Relaxed structures: F-43m BN(110) on I4/mmm KrF2(101)

5 cells of BN(110) on 3 of KrF2(101), with [1-12] along [11-1]; the film is strained by +2.3% and −2.7% in the plane and +0.5% along its normal. The learned potential PET-MAD placed the film on the substrate, for up to three pairs of terminations. DFT then relaxed up to 6 Å on each side of the interface, with the rest of the substrate held and the rest of the film rigid, and the same atoms of each slab alone.

The interface (55 B, 36 F, 18 Kr and 55 N atoms), relaxed in r2SCAN+rVV10:
164
Lattice="-2.007 3.8118 0 -10.035 -3.8118 0 0 0 50.4" pbc="T T F"
F -8.045 -1.765 7.281
F -6.038 2.047 7.281
F -2.024 2.047 7.281
Kr -10.052 0.51 8.405
Kr -6.038 0.51 8.405
Kr -2.024 0.51 8.405
F -10.048 -1.038 9.523
F -6.034 -1.038 9.523
F -4.027 2.774 9.523
F -10.043 -3.234 11.065
F -8.036 0.578 11.065
F -4.022 0.578 11.065
Kr -8.034 -0.945 12.212
Kr -4.02 -0.945 12.212
Kr -2.013 2.866 12.212
F -8.028 -2.46 13.366
F -6.021 1.352 13.366
F -2.007 1.352 13.366
F -10.035 -0.899 14.76
F -6.021 -0.899 14.76
F -4.014 2.913 14.76
Kr -10.035 -2.529 15.769
Kr -8.028 1.283 15.769
Kr -4.014 1.283 15.769
F -8.028 -0.346 16.778
F -4.014 -0.346 16.778
F -2.007 3.465 16.778
F -8.028 -2.597 18.172
F -6.021 1.215 18.172
F -2.007 1.215 18.172
Kr -10.035 -0.415 19.182
Kr -6.021 -0.415 19.182
Kr -2.007 -0.415 19.182
F -10.035 -2.045 20.191
F -6.021 -2.045 20.191
F -4.014 1.767 20.191
F -8.028 -0.484 21.585
F -4.014 -0.484 21.585
F -2.007 3.328 21.585
Kr -8.049 -2.082 22.622
Kr -5.99 1.731 22.623
Kr -2.026 1.744 22.646
F -10.094 0.13 23.641
F -5.961 0.132 23.647
F -2.041 0.167 23.703
F -7.039 -1.65 25.972
Kr -8.032 0.261 26.034
F -11.061 -1.458 26.213
Kr -10.064 -3.367 26.267
Kr -4.07 0.46 26.404
F -5.06 2.374 26.399
F -6.47 0.96 28.755
F -7.598 -1.494 28.895
F -1.986 1.594 28.896
B -7.189 1.307 29.817
B -8.305 -1.07 29.976
B -2.683 1.982 29.988
N -9.579 -1.859 30.181
N -5.125 -1.076 30.215
N -8.314 0.419 30.224
N -3.965 1.197 30.178
N -2.699 3.481 30.232
B -3.957 -0.222 30.344
B -9.564 -3.277 30.355
B -10.409 -1.45 31.382
N -7.368 -1.45 31.435
B -6.018 -0.689 31.377
N -2.96 -0.686 31.401
N -10.574 0.075 31.402
B -1.578 0.076 31.381
B -9.171 0.841 31.388
B -4.796 1.604 31.372
N -1.765 1.609 31.437
N -6.165 0.831 31.473
B -9.392 -3.341 32.724
N -9.593 -1.821 32.721
B -8.184 -1.065 32.695
N -5.178 -1.054 32.734
B -3.78 -0.293 32.723
N -8.388 0.466 32.726
B -6.995 1.224 32.699
N -3.977 1.228 32.725
B -2.57 1.986 32.692
N -2.768 3.52 32.728
B -10.396 -1.439 33.994
N -7.385 -1.436 33.994
B -5.981 -0.676 33.994
N -2.97 -0.674 33.994
N -10.596 0.088 33.994
B -1.565 0.086 33.994
B -9.192 0.848 33.994
N -6.181 0.851 33.994
B -4.776 1.611 33.994
N -1.765 1.613 33.994
B -9.392 -3.345 35.277
N -9.592 -1.817 35.277
B -8.188 -1.058 35.277
N -5.177 -1.055 35.277
B -3.773 -0.295 35.277
N -8.388 0.47 35.277
B -6.984 1.229 35.277
N -3.973 1.232 35.277
B -2.569 1.992 35.277
N -2.769 3.519 35.277
B -10.396 -1.439 36.56
N -7.385 -1.436 36.56
B -5.981 -0.676 36.56
N -2.97 -0.674 36.56
N -10.596 0.088 36.56
B -1.565 0.086 36.56
B -9.192 0.848 36.56
N -6.181 0.851 36.56
B -4.776 1.611 36.56
N -1.765 1.613 36.56
B -9.392 -3.345 37.843
N -9.592 -1.817 37.843
B -8.188 -1.058 37.843
N -5.177 -1.055 37.843
B -3.773 -0.295 37.843
N -8.388 0.47 37.843
B -6.984 1.229 37.843
N -3.973 1.232 37.843
B -2.569 1.992 37.843
N -2.769 3.519 37.843
B -10.396 -1.439 39.126
N -7.385 -1.436 39.126
B -5.981 -0.676 39.126
N -2.97 -0.674 39.126
N -10.596 0.088 39.126
B -1.565 0.086 39.126
B -9.192 0.848 39.126
N -6.181 0.851 39.126
B -4.776 1.611 39.126
N -1.765 1.613 39.126
B -9.396 -3.344 40.384
N -9.594 -1.817 40.4
B -8.191 -1.057 40.384
N -5.179 -1.055 40.4
B -3.776 -0.295 40.384
N -8.39 0.47 40.4
B -6.987 1.23 40.384
N -3.974 1.233 40.4
B -2.572 1.992 40.384
N -2.77 3.52 40.4
B -10.399 -1.437 41.727
N -7.368 -1.441 41.707
B -5.983 -0.675 41.727
N -2.953 -0.679 41.707
N -10.579 0.083 41.707
B -1.568 0.087 41.727
B -9.195 0.85 41.727
N -6.164 0.846 41.707
B -4.779 1.612 41.727
N -1.749 1.608 41.707
B -9.565 -3.26 42.746
B -8.361 -0.973 42.746
B -3.945 -0.211 42.746
B -7.156 1.314 42.746
B -2.741 2.076 42.746
N -9.537 -1.826 42.966
N -5.121 -1.064 42.966
N -8.332 0.461 42.966
N -3.917 1.223 42.966
N -2.713 3.51 42.966

The strained slab of F-43m BN(110) alone (55 B and 55 N atoms), relaxed in r2SCAN+rVV10:
110
Lattice="-2.007 3.8118 0 -10.035 -3.8118 0 0 0 25.92" pbc="T T F"
N -9.533 -1.809 6.549
N -3.907 1.242 6.547
N -2.706 3.526 6.546
N -5.113 -1.049 6.555
N -8.326 0.474 6.551
B -9.551 -3.247 6.76
B -8.348 -0.962 6.763
B -3.932 -0.195 6.761
B -7.143 1.325 6.763
B -2.723 2.09 6.76
B -10.392 -1.419 7.786
N -7.362 -1.426 7.807
B -5.977 -0.658 7.787
N -2.949 -0.665 7.805
N -10.575 0.099 7.806
B -1.561 0.105 7.782
B -9.188 0.866 7.784
N -6.16 0.86 7.808
B -4.771 1.627 7.781
N -1.741 1.623 7.805
B -9.38 -3.33 9.129
N -9.581 -1.808 9.116
B -8.18 -1.041 9.127
N -5.162 -1.04 9.116
B -3.759 -0.277 9.128
N -0.749 -0.276 9.116
N -8.375 0.484 9.116
B -6.973 1.247 9.129
N -3.957 1.246 9.115
B -2.554 2.012 9.127
B -10.374 -1.429 10.393
N -7.363 -1.426 10.393
B -5.958 -0.667 10.393
N -2.947 -0.664 10.393
N -10.574 0.098 10.393
B -1.543 0.096 10.393
B -9.17 0.858 10.393
N -6.158 0.861 10.393
B -4.754 1.621 10.393
N -1.743 1.623 10.393
B -9.37 -3.335 11.676
N -9.57 -1.808 11.676
B -8.166 -1.048 11.676
N -5.155 -1.045 11.676
B -3.751 -0.285 11.676
N -8.366 0.48 11.676
B -6.962 1.239 11.676
N -3.951 1.242 11.676
B -2.546 2.002 11.676
N -2.747 3.529 11.676
B -10.374 -1.429 12.959
N -7.363 -1.426 12.959
B -5.958 -0.667 12.959
N -2.947 -0.664 12.959
N -10.574 0.098 12.959
B -1.543 0.096 12.959
B -9.17 0.858 12.959
N -6.158 0.861 12.959
B -4.754 1.621 12.959
N -1.743 1.623 12.959
B -9.37 -3.335 14.242
N -9.57 -1.808 14.242
B -8.166 -1.048 14.242
N -5.155 -1.045 14.242
B -3.751 -0.285 14.242
N -8.366 0.48 14.242
B -6.962 1.239 14.242
N -3.951 1.242 14.242
B -2.546 2.002 14.242
N -2.747 3.529 14.242
B -10.374 -1.429 15.525
N -7.363 -1.426 15.525
B -5.958 -0.667 15.525
N -2.947 -0.664 15.525
N -10.574 0.098 15.525
B -1.543 0.096 15.525
B -9.17 0.858 15.525
N -6.158 0.861 15.525
B -4.754 1.621 15.525
N -1.743 1.623 15.525
B -9.374 -3.334 16.783
N -9.572 -1.807 16.799
B -8.169 -1.047 16.783
N -5.157 -1.044 16.799
B -3.754 -0.285 16.783
N -8.368 0.48 16.799
B -6.965 1.24 16.783
N -3.952 1.243 16.799
B -2.55 2.002 16.783
N -2.748 3.53 16.799
B -10.377 -1.427 18.125
N -7.346 -1.431 18.106
B -5.961 -0.665 18.125
N -2.931 -0.669 18.106
N -10.557 0.093 18.106
B -1.546 0.097 18.125
B -9.172 0.86 18.125
N -6.142 0.856 18.106
B -4.757 1.622 18.125
N -1.727 1.618 18.106
B -9.543 -3.25 19.145
B -8.338 -0.963 19.145
B -3.923 -0.201 19.145
B -7.134 1.324 19.145
B -2.719 2.086 19.145
N -9.515 -1.816 19.365
N -5.099 -1.054 19.365
N -8.31 0.471 19.365
N -3.895 1.233 19.365
N -2.691 3.52 19.365
